Trigonal RaCd2P2 from first principles

The starting structure is a guess, made by putting other elements into another crystal's structure, with its cell estimated from like compounds, by learned potentials and a fit to DFT's volumes.

How was it computed?
We optimised the atoms and lattice with plane-wave HSE06 in our DFT code, keeping the symmetry. We then ran r2SCAN+SOC (our DFT code) on the result. For comparison we relaxed it with r2SCAN (our DFT code) and the machine-learned potential PET-MAD-S 1.6.

Computing times, on virtual CPUs of a shared AMD EPYC server
Method | k-points | One run
HSE06 (our DFT code) | 6×6×3 | 57 s on 2 CPUs
HSE06 (VASP) | 4×4×2 | not given
r2SCAN (our DFT code) | 6×6×3 | 28 s on 1 CPU
r2SCAN+SOC (our DFT code) | 6×6×3 | 47 s on 1 CPU
N12-SX (VASP) | 4×4×2 | not given
PET-MAD-S 1.6 | n/a | under 1 s on 1 CPU
One run is the wall time to compute the 5-atom cell from scratch, at fixed geometry with those k-points, plus any analysis of its bands, orbitals and charges, which differs between methods. Semilocal runs correct the energies, forces and stresses of HSE06 (VASP) for a coarse k-mesh, and a single run's time leaves them out.

The formation energy's elemental references include orthorhombic P.

Where are the atoms?
The crystal is trigonal (P-3m1). Its primitive cell in fractional coordinates:
a, b, c = 4.451, 4.451, 7.781 Å; α, β, γ = 90°, 90°, 120°
P 0.3333 0.6667 0.7265
P 0.6667 0.3333 0.2735
Cd 0.3333 0.6667 0.3727
Cd 0.6667 0.3333 0.6273
Ra 0 0 0

What does the calculation predict?
Property | HSE06 | r2SCAN | r2SCAN+SOC | PET-MAD-S 1.6
Band gap (eV) | 1.20 | 0.94 | 0.94 | n/a
Formation energy (eV/atom) | −0.637 | −0.680 | n/a | −0.622
Volume per atom (Å³) | 26.70 | 26.82 | n/a | 27.17
Bulk modulus (GPa) | n/a | n/a | n/a | 50
Harmonic-mean electron mass (m_e) | n/a | 0.098 | 0.101 | n/a
Harmonic-mean hole mass (m_e) | n/a | 0.19 | 0.19 | n/a

In HSE06 the gap is direct; the valence edge is mainly P p; the conduction edge is mainly P s and Cd s. All-electron PBEsol in the program FLEUR disagrees on the band gap, giving 0.42 eV. PBEsol in our DFT code disagrees on the band gap, giving 0.55 eV.

What is known of its stability?
At 0 K, PBEsol in our DFT code finds no imaginary vibration at the zone centre.